Crystal record: CdGaSe2Br (P2/m)

The formula and the starting structure were drawn at random, so another structure may well be more stable.

We optimised the atoms and lattice with plane-wave PBEsol in VASP, keeping the symmetry. We then ran r2SCAN (VASP) on the result. For comparison we relaxed it with the machine-learned potential PET-OMat-S.

Computing times, on virtual CPUs of a shared server
Method | k-points | One run
PBEsol (VASP) | 8×9×4 | 2.1 min on 1 CPU
r2SCAN (VASP) | 8×9×4 | 4.4 min on 2 CPUs
PET-OMat-S | n/a | under 1 s on 1 CPU
One run is the wall time to compute the 5-atom cell from scratch, at fixed geometry with those k-points, plus any analysis of its bands, orbitals and charges, which differs between methods.

A machine-learned potential finds that this structure, once disturbed, distorts and gains at least 151 meV per atom. The formation energy's elemental references include the Br2 molecule.

Band gap (eV): PBEsol gives 0.04, r2SCAN gives 0.49
Formation energy (eV/atom): PBEsol gives −0.419, PET-OMat-S gives −0.454
Volume per atom (Å³): PBEsol gives 26.32, PET-OMat-S gives 28.21

At 0 K, PET-OMat-S finds it unstable against strain.

The crystal is monoclinic, P2/m (No. 10), with a = 4.483 Å, b = 3.683 Å, c = 8.080 Å, β = 99.4°. Its sites are Ga 1g (1/2, 0, 1/2); Se 2n (0.664, 1/2, 0.327); Br 1a (0, 0, 0); Cd 1e (1/2, 1/2, 0). Cd has 4 Br at 2.90 and 2 Se at 2.63 Å; Ga has 4 Se at 2.49 Å.